Relaxed structures: amorphous Ge15As11Se55S19

A learned potential made each cell by melting and quenching, and DFT then relaxed it at 0 K.

A cell of the glass, with its volume free (As10Ge15S19Se54), relaxed in r2SCAN+rVV10:
98
Lattice="14.1761 0 0 0 14.1761 0 0 0 14.1761" pbc="T T T"
As 1.141 7.223 0.496
S 10.612 8.631 0.581
As 13.355 13.864 0.604
Se 7.525 1.665 1.316
Se 8.076 12.151 1.288
Se 3.559 4.901 1.444
Ge 11.083 6.601 1.415
Se 13.854 11.592 1.406
As 10.496 12.065 1.525
Se 11.222 0.207 1.629
Se 0.73 0.782 2.128
Se 9.1 5.653 2.282
Se 6.72 3.502 2.534
Se 1.833 8.463 2.502
Se 1.659 4.443 2.729
S 12.629 7.398 2.795
Se 4.962 6.318 2.938
Se 3.337 12.182 2.861
Ge 1.023 12.755 2.991
Se 12.557 3.69 3.331
Se 3.635 1.628 3.748
Ge 1.726 6.549 3.876
Se 10.606 2.81 4.318
Se 5.66 2.61 4.437
Ge 12.613 5.827 4.383
Se 7.887 0.502 4.477
As 9.298 4.794 4.544
Se 9.841 13.255 4.536
Se 3.862 13.634 4.642
Se 3.828 6.232 4.949
S 0.196 12.535 5.057
Se 6.641 11.244 5.155
S 0.275 6.366 5.556
As 0.562 0.521 5.662
S 10.805 6.056 5.66
Se 7.125 7.515 5.764
Ge 8.751 11.84 6.076
S 12.68 0.977 6.454
Se 10.037 9.901 6.493
Ge 6.289 9.538 6.737
Ge 7.515 0.678 6.855
Se 2.73 3.439 6.882
Se 3.911 9.343 6.885
Se 13.348 2.953 7.139
S 14.094 9.457 7.319
Se 5.208 0.641 7.456
Se 8.614 2.683 7.504
Se 7.443 6.187 7.656
Se 3.477 11.488 7.718
Se 1.472 0.136 7.91
S 12.528 8.172 7.906
S 13.288 11.228 7.944
S 8.462 13.124 7.889
As 4.8 3.007 8.014
As 1.217 2.414 8.508
Se 13.292 6.298 8.681
Se 5.268 6.364 8.687
Ge 9.273 9.645 8.74
S 7.029 9.909 8.822
Se 2.318 5.876 9.621
Se 9.648 7.443 9.611
Se 7.751 2.731 9.704
S 10.946 0.624 9.926
As 3.963 10.959 10.036
Se 10.33 11.377 10.006
As 12.693 10.692 10.1
Se 3.965 2.269 10.181
Se 11.148 4.413 10.393
Se 1.758 9.976 10.382
Ge 9.888 2.428 10.688
Se 0.326 6.606 10.703
S 5.62 7.007 10.745
S 3.722 13.085 10.739
Se 13.652 12.714 11.036
S 13.705 1.882 11.141
Ge 3.309 4.349 11.177
S 11.079 7.952 11.238
Se 7.418 13.071 11.622
As 12.165 0.299 11.821
Se 5.454 5.175 11.964
Se 7.705 9.453 12.416
Ge 5.19 12.943 12.43
Se 1.297 1.59 12.458
Ge 10.466 4.619 12.646
Ge 1.827 9.527 12.693
S 9.724 2.504 12.923
Ge 9.561 8.07 12.89
Se 1.852 3.798 13.02
Se 8.536 5.938 13.07
Ge 8.455 11.59 13.196
Se 3.083 7.602 13.285
Se 10.804 11.695 13.252
Se 6.235 1.91 13.544
S 14.069 8.783 13.546
Se 4.838 10.851 13.524
S 4.552 0.514 13.739
Se 12.274 5.248 14.015
Se 2.572 11.338 14.083

A cell of the glass, with its volume free (As12Ge15S19Se56), relaxed in r2SCAN+rVV10:
102
Lattice="14.4529 0 0 0 14.4529 0 0 0 14.4529" pbc="T T T"
Ge 11.058 3.601 0.142
Ge 11.246 14.434 0.244
S 8.876 3.092 0.343
Ge 4.695 10.328 0.267
Se 4.072 1.412 0.972
S 12.243 7.859 0.997
S 0.137 3.897 1.104
Se 5.88 12.224 1.091
Se 8.275 6.429 1.323
Ge 3.902 13.518 1.296
S 3.9 8.862 1.785
As 1.712 5.275 2.058
Se 5.793 4.081 2.215
As 8.943 4.239 2.316
Se 11.401 4.37 2.317
As 0.568 8.614 2.281
As 11.525 9.557 2.35
S 0.134 13.728 2.34
S 10.782 14.451 2.42
Se 7.19 0.727 2.694
Se 7.305 9.672 3.023
As 5.103 1.921 3.107
Se 2.474 9.812 3.176
Ge 8.52 7.621 3.34
Se 13.589 10.091 3.505
S 3.42 13.232 3.468
Ge 12.764 14.308 3.461
Se 0.372 6.571 3.613
Se 2.212 3.578 3.714
As 1.686 0.188 3.857
Se 10.775 7.963 4.002
Se 8.65 11.366 3.971
S 4.044 6.725 4.239
Ge 5.752 5.289 4.306
Se 13.224 1.918 4.551
S 7.472 0.214 4.81
Se 7.777 6.203 5.128
As 6.84 12.505 5.143
Se 12.404 12.731 5.223
As 2.898 5.152 5.427
Se 9.607 2.852 5.729
Se 1.292 13.351 5.834
Se 10.881 4.815 5.912
Se 4.964 3.995 6.12
S 10.732 13.881 6.089
Ge 11.521 1.533 6.159
S 14.282 4.825 6.726
Se 14.235 8.535 6.92
S 11.189 10.115 7.034
S 3.31 10.45 6.982
S 0.376 0.534 7.099
Se 7.789 12.941 7.327
As 11.962 8.106 7.576
Se 9.201 9.52 7.827
As 12.298 4.591 7.908
Se 3.842 12.403 7.863
Ge 0.563 6.562 7.953
Se 2.893 6.935 8.149
Se 12.25 2.235 8.321
Se 5.287 1.313 8.486
Se 6.357 9.577 8.61
Ge 6.075 11.937 8.598
S 14.273 11.208 8.694
Se 2.096 3.419 8.791
Ge 2.866 9.251 8.822
Se 1.049 0.092 9.129
S 8.483 2.984 9.256
Se 13.825 13.026 9.797
S 8.765 1.036 9.864
Ge 4.074 2.79 9.91
Se 12.046 8.391 10.036
Se 14.197 6.098 10.15
Ge 9.961 9.464 10.117
Se 1.019 9.97 10.126
Ge 6.615 0.48 10.28
Se 4.763 9.222 10.296
Se 5.333 4.792 10.437
Se 10.123 11.778 10.718
S 6.313 12.755 10.671
As 1.697 4.85 10.783
Se 8.599 4.291 10.988
Se 11.012 4.199 11.116
Se 8.518 8.136 11.436
Se 3.68 1.501 11.882
Se 0.413 3.152 11.94
Se 5.988 1.442 12.366
As 7.633 10.063 12.576
Se 4.862 5.1 12.733
Se 11.364 5.397 13.06
Se 3.619 7.024 13.086
S 3.394 11.174 13.095
Ge 10.307 12.013 13.085
Se 12.775 8.671 13.448
Se 0.633 8.856 13.373
Se 1.249 6.533 13.531
Se 9.185 14.056 13.586
Se 12.419 1.809 13.825
Se 6.17 8.667 13.861
Se 1.496 3.016 14.028
Se 12.446 12.484 14.022
Se 9.344 10.238 14.278
Se 2.194 12.584 14.325

A cell of the glass, with its volume free (As10Ge15S19Se54), relaxed in r2SCAN+rVV10:
98
Lattice="14.3414 0 0 0 14.3414 0 0 0 14.3414" pbc="T T T"
Ge 8.469 2.862 0.074
As 13.588 4.315 0.272
Se 6.589 1.427 0.406
Se 9.917 11.21 0.515
Ge 9.155 5.753 0.605
Se 3.373 11.701 0.685
Se 8.173 12.793 0.854
Ge 1.389 12.985 0.966
Se 1.301 4.09 1.468
S 1.915 0.727 1.596
Se 10.074 3.754 1.578
Ge 6.453 7.984 1.589
As 4.583 6.359 1.665
Ge 13.356 9.072 2.042
Se 8.528 7.162 2.36
Se 2.996 8.069 2.356
Se 13.704 6.804 2.658
Se 0.03 12.269 2.797
S 0.705 10.194 3.05
Se 13.617 1.935 3.13
Se 7.405 12.649 3.057
S 6.357 9.455 3.266
Se 11.434 9.545 3.398
Se 8.096 1.772 3.735
Se 11.745 0.582 3.774
S 4.476 2.091 3.922
Ge 4.323 9.076 4.049
Se 3.339 3.925 4.17
S 13.238 3.77 4.293
Ge 12.168 7.484 4.343
S 8.566 14.026 4.323
Se 10.579 5.786 4.697
Se 3.391 11.143 4.741
Se 6.367 2.499 5.1
S 4.255 7.694 5.812
Se 7.302 6.694 5.898
Ge 12.049 0.877 6.123
Ge 0.138 3.287 6.111
S 2.293 3.936 6.133
S 13.479 7.582 6.166
S 6.787 10.262 6.376
S 14.253 1.1 6.532
Se 3.324 0.182 6.601
Ge 9.544 6.823 6.571
Ge 4.858 11.365 6.608
S 10.857 2.687 6.722
Se 5.482 13.654 6.667
S 10.127 8.97 6.82
As 5.994 8.273 7.192
Se 12.996 11.035 7.343
Ge 12.231 8.804 7.567
Se 11.154 13.78 7.825
S 5.142 3.628 7.898
Se 13.925 4.629 8.035
As 1.76 9.86 8.006
Se 1.672 7.452 8.142
S 10.206 5.548 8.277
Ge 10.545 1.603 8.657
Se 3.948 10.625 8.664
Se 2.879 0.857 8.838
As 4.94 5.627 8.998
Se 8.254 1.829 9.271
Se 4.9 1.943 9.288
As 13.52 11.833 9.569
Se 13.998 2.973 9.659
S 12.344 8.113 9.69
Ge 10.366 7.036 9.921
S 8.631 8.413 10.093
S 3.12 5.031 10.245
Se 6.919 5.092 10.231
Se 0.899 10.251 10.227
Se 6.059 12.806 10.332
Se 11.795 2.666 10.404
Se 2.021 6.924 10.424
Se 5.353 8.262 10.797
Se 11.676 11.016 10.904
Se 8.242 12.867 11.285
Ge 8.167 0.905 11.477
As 7.346 7.093 11.496
Se 10.632 5.542 11.754
Se 4.808 11.716 11.969
Se 11.318 13.087 11.997
Se 6.109 1.774 12.449
Se 2.165 14.303 12.375
Se 14.288 5.788 12.764
Se 9.886 1.736 12.883
As 4.44 8.633 12.996
Se 0.473 12.878 13.098
Se 14.022 2.256 13.363
Se 10.589 7.056 13.581
As 4.233 13.394 13.562
Se 4.193 6.301 13.669
S 7.523 4.784 13.772
Se 0.812 7.691 13.791
Se 6.564 9.255 13.95
Se 13.474 9.377 14.024
As 1.928 2.244 14.207
Se 11.722 12.579 14.282

A cell of the glass, with its volume free (As12Ge15S19Se56), relaxed in r2SCAN+rVV10:
102
Lattice="14.7178 0 0 0 14.7178 0 0 0 14.7178" pbc="T T T"
Se 4.776 4.401 0.123
Se 4.814 8.27 0.348
Ge 1.914 13.736 0.284
S 1.871 11.506 0.473
S 14.407 6.015 0.664
S 0.033 0.033 0.919
Se 8.617 3.074 1.431
Se 3.722 14.426 1.676
As 1.175 7.411 1.788
As 12.224 8.197 1.821
Se 8.118 5.336 2.021
Se 14.343 9.303 2.052
S 12.869 3.015 2.188
S 5.11 11.34 2.213
Ge 13.718 5.037 2.546
Se 5.371 7.459 2.488
Se 11.023 9.791 3.187
As 3.435 12.54 3.189
Ge 4.698 9.513 3.41
Se 1.092 4.576 3.596
Se 12.177 6.496 3.579
S 2.452 9.629 3.601
Se 13.331 13.514 3.875
S 4.59 1.561 4.288
Se 0.923 1.262 4.355
Se 8.4 1.708 4.387
As 8.536 5.075 4.426
S 8.383 7.34 4.814
Se 12.432 9.924 5.091
Se 9.674 12.636 5.169
Se 6.319 4.714 5.307
Se 4.547 13.264 5.257
Ge 6.346 2.358 5.437
S 5.683 9.531 5.399
Ge 12.053 12.263 5.42
As 0.48 13.869 5.445
As 2.763 2.365 5.48
Ge 1.239 5.805 5.612
Ge 2.189 8.676 5.616
S 0.152 7.757 5.67
Se 3.447 6.676 5.756
Se 9.618 0.974 6.309
Ge 4.584 11.193 6.432
Se 11.677 6.869 6.983
Se 8.589 7.243 6.987
S 0.57 4.301 7.137
Se 13.842 0.012 7.245
Se 2.489 10.331 7.265
S 9.225 12.463 7.351
Se 2.614 1.049 7.491
Se 6.497 1.405 7.608
Se 12.889 12.628 7.64
Se 8.019 10.669 7.726
Se 6.287 7.653 7.846
Se 11.86 3.463 7.935
As 11.221 9.069 7.927
Se 9.664 2.531 8.017
Se 4.262 4.525 8.105
Se 5.929 11.532 8.391
Ge 4.435 2.203 8.481
Ge 1.989 4.82 8.798
As 10.981 5.5 8.857
S 1.604 7.005 8.989
Se 13.386 9.477 9.046
Se 3.253 13.145 9.521
Se 6.742 7.112 10.055
Se 10.178 8.431 10.077
Se 5.27 14.205 10.214
Se 12.869 5.702 10.353
S 1.44 3.449 10.472
Ge 12.427 8.009 10.641
Se 4.517 1.636 10.773
Se 9.7 14.113 10.93
Se 7.967 0.991 11.094
As 2.183 7.638 11.062
Se 7.08 9.045 11.321
S 8.546 12.284 11.298
Se 3.961 6.067 11.611
Se 0.95 10.993 11.553
Ge 2.802 12.409 11.735
Ge 2.168 4.673 12.235
Se 4.83 9.403 12.157
Se 9.839 3.887 12.42
Se 0.539 6.417 12.443
As 11.956 10.753 12.552
S 12.829 8.653 12.76
Se 4.787 11.636 12.824
Se 2.365 14.501 12.816
Se 7.357 0.939 13.372
S 14.198 2.656 13.379
S 6.411 4.671 13.382
Se 8.669 11.991 13.501
As 13.798 0.401 13.59
Se 9.975 10.049 13.73
Se 2.987 3.184 13.934
Ge 8.029 3.173 13.859
As 0.337 10.44 13.925
Se 11.168 4.906 14.043
S 13.198 11.749 14.193
Se 11.516 0.832 14.405
Se 2.59 7.559 14.485
Ge 12.419 2.985 14.71

A cell of the glass, with its volume free (As10Ge15S19Se54), relaxed in r2SCAN+rVV10:
98
Lattice="14.2142 0 0 0 14.2142 0 0 0 14.2142" pbc="T T T"
Se 12.546 11.397 0.104
As 0.361 3.421 0.221
Ge 11.871 13.681 0.444
Se 4.624 8.886 0.486
S 9.719 13.801 1.043
Se 12.35 3.268 1.158
Se 6.162 12.233 1.244
Se 7.743 6.798 1.336
Se 11.501 7.822 1.436
Ge 5.98 0.349 1.586
Ge 3.639 3.113 1.744
As 2.769 8.044 1.828
Se 3.67 0.752 1.915
S 8.887 3.404 2.216
Se 13.185 0.129 2.373
Se 1.437 3.748 2.386
Se 2.072 10.237 2.717
Se 7.584 8.624 2.798
Ge 9.016 5.526 2.858
Se 10.083 12.982 3.067
Se 5.153 4.23 3.207
Se 11.175 6.437 3.273
Se 0.169 7.027 3.443
S 7.026 0.684 3.526
Ge 7.121 2.882 3.506
S 11.43 0.345 3.747
S 5.588 8.459 3.71
Se 12.461 10.443 3.735
Ge 0.36 9.35 4.066
S 13.24 3.481 4.61
S 4.431 12.548 4.772
S 1.469 6.22 5.046
Se 1.41 0.625 5.166
Se 8.289 5.65 5.166
S 7.584 10.799 5.448
As 2.665 2.688 5.489
Se 11.413 9.42 5.576
Se 7.806 3.397 5.705
As 6.021 7.901 5.9
As 11.406 3.618 5.957
Ge 0.065 4.822 6.085
S 0.829 9.53 6.244
Ge 5.507 11.235 6.237
Ge 3.273 13.831 6.182
Se 4.855 5.779 6.3
Se 12.98 12.79 6.406
S 9.113 13.78 6.489
Se 4.19 9.317 6.6
Se 4.438 1.622 6.742
Ge 13.117 10.498 6.863
Se 12.327 5.522 7.205
Ge 8.282 11.858 7.309
Se 12.146 1.777 7.364
Se 1.557 3.612 7.456
Ge 10.225 0.641 8.121
S 6.214 12.184 8.147
Se 2.807 12.505 8.104
As 8.877 8.307 8.316
Se 3.95 6.159 8.442
S 7.506 5.216 8.673
Se 9.715 10.59 8.737
As 13.311 12.912 8.808
S 13.25 10.647 9.096
Se 6.737 8.829 9.249
Se 8.629 1.989 9.265
As 3.133 0.184 9.58
Ge 5.992 6.594 9.554
Se 0.803 6.498 9.673
Se 11.057 13.365 9.72
Se 5.528 0.455 9.962
Se 10.19 7.388 10.191
Se 10.277 3.364 10.294
Se 1.353 8.644 10.262
Se 0.293 1.917 10.411
Ge 8.965 5.361 10.355
Se 5.152 2.611 10.819
Se 3.616 8.625 11.021
S 13.405 3.733 11.11
Se 3.003 13.125 11.638
Se 0.574 5.276 11.77
Se 5.785 6.315 11.917
Se 0.721 12.6 11.94
Se 6.275 10.807 11.986
Ge 14.118 0.594 12.354
Se 7.745 5.031 12.372
Se 11.133 10.864 12.563
S 11.92 0.606 12.741
S 7.916 9.138 12.746
As 4.599 1.799 13.006
As 2.904 9.552 13.175
Se 6.97 12.553 13.199
Se 3.871 3.962 13.756
Se 11.298 4.738 13.835
Se 1.395 7.859 14.042
Se 9.226 10.198 13.971
Se 6.816 1.741 14.083
S 12.475 6.559 14.083
S 1.009 1.244 14.176

A cell of the glass, with its volume free (As12Ge15S19Se56), relaxed in r2SCAN+rVV10:
102
Lattice="14.372 0 0 0 14.372 0 0 0 14.372" pbc="T T T"
Se 12.937 12.254 0.035
Se 2.184 6.132 0.071
Se 2.886 3.9 0.23
Se 5.228 3.75 0.298
Se 11.907 14.268 0.44
Se 10.553 3.817 0.463
Se 1.439 0.255 0.924
S 6.192 11.357 1.02
Se 8.867 7.191 1.293
Se 9.739 11.415 1.784
Se 0.866 9.578 1.885
Se 5.616 7.055 2.032
Ge 5.641 4.688 2.445
As 13.392 8.076 2.414
Se 13.182 2.283 2.719
Se 1.014 1.565 2.911
S 7.635 3.697 2.854
Se 10.006 1.104 2.977
Se 0.362 11.579 2.953
Se 10.136 6.634 3.19
As 12.189 0.186 3.343
Se 0.412 6.345 3.528
Se 3.986 7.884 3.466
S 7.114 13.515 3.622
Ge 8.353 11.654 3.669
Se 4.086 11.419 3.972
Se 4.058 4.008 4.076
Se 7.556 9.46 4.093
Se 12.38 9.233 4.208
Ge 8.629 5.094 4.26
Ge 5.255 9.505 4.703
As 8.764 0.143 4.862
As 14.034 10.733 5.08
Se 4.138 0.516 5.163
Se 9.936 12.433 5.286
Se 7.015 6.244 5.626
Se 10.095 3.875 5.663
Se 0.353 7.123 5.722
Se 1.458 9.167 5.682
Se 1.191 2.9 5.763
Se 12.608 0.402 5.866
Se 11.514 5.773 5.95
Ge 4.335 12.664 5.949
Ge 5.381 4.559 6.006
As 13.23 2.611 6.444
Se 10.112 7.629 6.414
Ge 2.354 1.042 6.638
Se 1.024 13.418 6.652
S 6.385 12.435 6.857
Se 6.545 2.71 6.977
Se 4.934 9.067 7.028
Se 3.586 5.463 7.267
S 2.726 12.221 7.455
Se 8.717 10.143 7.698
S 12.375 10.632 7.891
As 6.348 10.625 8.203
Se 9.7 1.377 8.355
As 11.046 13.739 8.396
S 13.137 2.362 8.719
Ge 10.112 7.229 8.746
Se 3.007 1.538 8.875
Ge 5.302 2.159 8.929
Se 8.958 5.154 8.873
Se 14.327 10.418 9.015
Se 13.098 0.314 9.468
Se 12.336 7.268 9.529
Ge 4.173 5.568 9.553
S 9.044 9.046 9.604
As 12.246 9.672 9.933
Se 6.369 0.31 9.988
Se 5.344 7.562 10.149
S 10.09 12.557 10.085
Se 4.132 11.967 10.283
Ge 8.572 1.109 10.414
S 2.106 5.745 10.441
S 2.906 10.135 10.43
Se 5.405 3.842 10.586
Ge 9.487 4.61 11.08
S 11.706 4.421 11.38
Se 6.052 11.27 11.557
Se 9.824 13.975 11.736
S 8.423 2.81 11.868
Se 1.692 14.311 12.033
Ge 2.555 6.978 12.242
Se 13.159 12.236 12.162
S 4.77 7.371 12.267
As 1.777 10.729 12.316
S 3.747 0.628 12.356
S 8.673 6.222 12.369
Se 0.751 8.577 12.492
Se 10.443 10.04 12.618
As 11.705 2.804 12.946
Se 8.219 9.631 13.235
Se 14.09 3.212 13.367
S 12.082 7.001 13.488
As 14.333 0.849 13.555
Ge 4.943 11.819 13.583
S 3.295 10.398 14.017
S 4.587 14.041 13.951
Ge 10.134 6.011 14.066
Se 11.732 9.011 14.298
As 8.162 11.77 14.351
